Relaxed structures: R-3m CsICl2(01-12) on P63/mmc MoTe2(0001)

2 cells of CsICl2(01-12) on 6 of MoTe2(0001), with [2-1-10] along [1-100]; the film is strained by −1.5% and −2.3% in the plane and +2.1% along its normal. The learned potential PET-MAD placed the film on the substrate, for up to three pairs of terminations. DFT then relaxed up to 6 Å on each side of the interface, with the rest of the substrate held and the rest of the film rigid, and the same atoms of each slab alone.

The strained slab of R-3m CsICl2(01-12) alone (20 Cl, 10 Cs and 10 I atoms), relaxed in r2SCAN+rVV10:
40
Lattice="0 6.1415 0 -10.6375 0 0 0 0 33.6" pbc="T T F"
Cl -6.944 3.603 6.742
Cl -1.625 3.606 6.743
I -8.785 3.607 8.437
I -3.467 3.609 8.438
Cs -6.114 0.542 8.603
Cs -0.795 0.539 8.604
Cl -5.354 3.611 10.245
Cl -0.035 3.61 10.244
Cl -8.714 0.538 10.936
Cl -3.395 0.539 10.936
I -10.594 0.537 12.668
I -5.275 0.537 12.668
Cs -7.935 3.606 12.667
Cs -2.616 3.606 12.667
Cl -7.165 0.536 14.382
Cl -1.846 0.536 14.382
Cl -10.532 3.603 15.081
Cl -5.213 3.603 15.081
Cs -9.763 0.535 16.802
Cs -4.444 0.535 16.802
I -7.103 3.608 16.803
I -1.784 3.608 16.803
Cl -8.993 3.607 18.517
Cl -3.674 3.607 18.517
Cl -7.041 0.533 19.216
Cl -1.723 0.533 19.216
I -8.932 0.537 20.939
I -3.613 0.537 20.939
Cs -6.273 3.606 20.937
Cs -0.954 3.606 20.937
Cl -5.485 0.542 22.678
Cl -0.166 0.542 22.678
Cl -8.86 3.607 23.387
Cl -3.541 3.607 23.387
Cs -8.087 0.54 25.024
Cs -2.768 0.54 25.024
I -5.418 3.61 25.183
I -0.1 3.61 25.183
Cl -7.26 3.61 26.898
Cl -1.941 3.61 26.898
